Relaxed structures: Pnma Ru2Si(001) on Fm-3m TiN(100)

3 cells of Ru2Si(001) on 7 of TiN(100), with [110] along [01-3]; the film is strained by +3.5% and −4.1% in the plane and +0.5% along its normal. The learned potential PET-MAD placed the film on the substrate, for up to three pairs of terminations. DFT then relaxed up to 6 Å on each side of the interface, with the rest of the substrate held and the rest of the film rigid, and the same atoms of each slab alone.

The interface (42 N, 48 Ru, 24 Si and 42 Ti atoms), relaxed in r2SCAN+rVV10:
156
Lattice="2.9929 5.9858 0 -8.9787 2.9929 0 0 0 40.32" pbc="T T F"
N -8.977 2.993 7.225
N -5.984 2.993 7.225
N -2.991 2.993 7.225
N 0.001 2.993 7.225
N -5.984 5.985 7.225
N -2.991 5.985 7.225
N 0.001 5.985 7.225
Ti -1.496 1.494 7.408
Ti -7.482 4.487 7.408
Ti -4.489 4.487 7.408
Ti -1.496 4.487 7.408
Ti 1.497 4.487 7.408
Ti -4.489 7.48 7.408
Ti -1.496 7.48 7.408
N -1.497 1.495 9.389
Ti -5.988 2.991 9.409
Ti -2.995 2.991 9.409
Ti -0.002 2.991 9.409
N -7.482 4.488 9.389
N -4.49 4.488 9.389
N -1.497 4.488 9.389
N 1.496 4.488 9.389
Ti -5.988 5.984 9.409
Ti -2.995 5.984 9.409
Ti -0.002 5.984 9.409
Ti 2.991 5.984 9.409
N -4.49 7.481 9.389
N -1.497 7.481 9.389
Ti -1.499 1.496 11.489
N -5.986 2.992 11.518
N -2.993 2.992 11.518
N 0 2.992 11.518
Ti -7.485 4.489 11.489
Ti -4.492 4.489 11.489
Ti -1.499 4.489 11.489
Ti 1.494 4.489 11.489
N -5.986 5.984 11.518
N -2.993 5.985 11.518
N 0 5.984 11.518
N 2.992 5.984 11.518
Ti -4.492 7.482 11.489
Ti -1.499 7.482 11.489
N -4.487 1.501 13.571
N -1.492 1.497 13.609
Ti -5.991 2.992 13.614
Ti -2.988 2.992 13.616
Ti 0.009 3 13.629
N -7.481 4.491 13.619
N -4.489 4.492 13.604
N -1.492 4.486 13.6
N 1.5 4.489 13.623
Ti -5.983 5.993 13.627
Ti -2.989 5.992 13.629
Ti 0.003 5.977 13.616
N -4.492 7.481 13.602
Ti -5.986 8.972 13.643
Ti -1.481 7.445 15.646
Ti -1.493 1.479 15.705
N -5.98 2.998 15.736
N -2.983 2.992 15.709
Ti -7.481 4.516 15.727
Ti -4.49 4.497 15.694
Ti -1.451 4.498 15.7
N -2.992 5.987 15.733
Ti -4.502 7.5 15.707
N -0.002 0.004 15.776
N 0.003 2.992 15.79
Ti 1.495 4.489 15.755
N -5.978 5.993 15.786
N 0.015 5.977 15.776
N -1.499 7.476 17.701
N -1.506 1.49 17.838
Ti -5.889 2.98 17.818
Ti -3.063 2.956 17.755
N -7.468 4.512 17.781
N -4.455 4.499 17.813
N -1.486 4.504 17.808
Ti -2.974 6.025 17.808
N -4.497 7.504 17.85
Ti 0.022 0.085 17.883
N 1.515 4.464 17.919
Ti -0.02 2.907 17.959
Ti -5.916 5.894 17.959
Ti -0.036 6.096 18.019
Si -1.72 4.33 19.654
Si 1.563 4.386 19.737
Si -4.351 7.89 19.723
Ru -7.01 4.259 19.776
Ru -2.005 2.018 19.86
Ru -4.267 4.143 19.901
Ru -2.766 6.354 20.466
Ru -0.177 5.745 20.653
Ru -0.23 0.123 20.767
Ru 0.155 2.966 20.978
Ru -5.62 6.37 21.002
Ru -4.3 2.124 21.271
Ru -6.828 2.479 22.124
Ru -2.332 3.776 22.097
Si -2.107 1.263 22.243
Si -7.12 4.852 22.237
Ru 1.366 4.753 22.529
Si -3.29 5.909 22.576
Ru -5.031 4.609 23.252
Ru -0.004 0.96 23.362
Ru -0.975 5.954 23.372
Si -4.567 2.365 23.622
Si -0.5 3.506 23.593
Si -5.503 7.541 23.58
Ru -2.301 2.027 24.467
Ru -7.226 5.952 24.46
Ru -3.363 6.959 24.566
Ru -6.815 3.462 25
Ru -2.825 4.459 25
Ru 1.166 5.457 25
Si -0.044 1.005 25.877
Si -5.033 4.995 25.877
Si -1.042 5.993 25.877
Ru -4.503 2.372 26.071
Ru -0.513 3.369 26.071
Ru -5.501 7.36 26.071
Ru -2.173 1.187 27.087
Ru -7.161 5.178 27.087
Ru -3.171 6.175 27.087
Si -6.632 2.555 27.281
Si -2.642 3.553 27.281
Si 1.349 4.551 27.281
Ru -8.839 3.091 28.159
Ru -4.849 4.088 28.159
Ru -0.858 5.086 28.159
Ru -4.359 1.596 28.672
Ru -0.369 2.594 28.672
Ru -5.357 6.584 28.672
Si -2.158 1.063 29.593
Si -7.146 5.054 29.593
Si -3.156 6.052 29.593
Ru -6.664 2.682 29.857
Ru -2.673 3.68 29.857
Ru 1.317 4.678 29.857
Ru -0.028 0.863 30.757
Ru -5.016 4.853 30.757
Ru -1.026 5.851 30.757
Si -4.517 2.439 30.89
Si -0.526 3.437 30.89
Si -5.514 7.428 30.89
Ru -2.336 1.884 31.956
Ru -7.324 5.874 31.956
Ru -3.333 6.872 31.956
Ru -6.824 3.477 32.428
Ru -2.833 4.474 32.428
Ru 1.157 5.472 32.428
Si -0.133 1.531 33.106
Si -5.121 5.522 33.106
Si -1.131 6.519 33.106
Ru -4.618 2.932 33.155
Ru -0.627 3.929 33.155
Ru -5.616 7.92 33.155

The strained slab of Pnma Ru2Si(001) alone (48 Ru and 24 Si atoms), relaxed in r2SCAN+rVV10:
72
Lattice="2.9929 5.9858 0 -8.9787 2.9929 0 0 0 26.88" pbc="T T F"
Ru -6.983 4.627 6.826
Ru -2.992 5.623 6.827
Ru 0.998 6.621 6.827
Si -2.496 3.055 6.89
Si 1.495 4.053 6.89
Si -3.493 8.043 6.89
Ru -8.759 2.982 7.651
Ru -4.77 3.979 7.651
Ru -0.779 4.977 7.651
Ru -4.272 1.595 8.052
Ru -0.281 2.593 8.052
Ru -5.269 6.584 8.052
Si -2.094 1.107 9.112
Si -7.082 5.098 9.111
Si -3.091 6.096 9.112
Ru -6.592 2.677 9.243
Ru -2.602 3.675 9.242
Ru 1.389 4.673 9.242
Ru 0.057 0.84 10.161
Ru -4.932 4.83 10.161
Ru -0.941 5.828 10.161
Si -4.454 2.447 10.404
Si -0.464 3.445 10.403
Si -5.452 7.436 10.404
Ru -2.253 1.96 11.341
Ru -7.242 5.951 11.341
Ru -3.251 6.948 11.341
Ru -6.752 3.457 11.861
Ru -2.761 4.455 11.861
Ru 1.229 5.452 11.861
Si 0.019 1 12.737
Si -4.97 4.991 12.737
Si -0.979 5.989 12.737
Ru -4.44 2.367 12.932
Ru -0.45 3.365 12.932
Ru -5.438 7.355 12.932
Ru -2.11 1.183 13.948
Ru -7.098 5.173 13.948
Ru -3.108 6.171 13.948
Si -6.569 2.551 14.142
Si -2.578 3.549 14.142
Si 1.412 4.546 14.142
Ru -8.776 3.086 15.02
Ru -4.786 4.084 15.02
Ru -0.795 5.081 15.02
Ru -4.296 1.591 15.533
Ru -0.306 2.589 15.533
Ru -5.294 6.58 15.533
Si -2.095 1.059 16.453
Si -7.083 5.05 16.453
Si -3.093 6.047 16.453
Ru -6.601 2.678 16.718
Ru -2.61 3.675 16.718
Ru 1.38 4.673 16.718
Ru 0.035 0.858 17.618
Ru -4.953 4.849 17.618
Ru -0.963 5.847 17.618
Si -4.454 2.435 17.751
Si -0.463 3.433 17.751
Si -5.451 7.423 17.751
Ru -2.272 1.879 18.817
Ru -7.261 5.87 18.817
Ru -3.27 6.867 18.817
Ru -6.761 3.472 19.288
Ru -2.77 4.47 19.288
Ru 1.22 5.467 19.288
Si -0.07 1.527 19.967
Ru -4.555 2.927 20.016
Ru -0.564 3.925 20.016
Si -5.058 5.517 19.967
Si -1.068 6.515 19.967
Ru -5.552 7.915 20.016
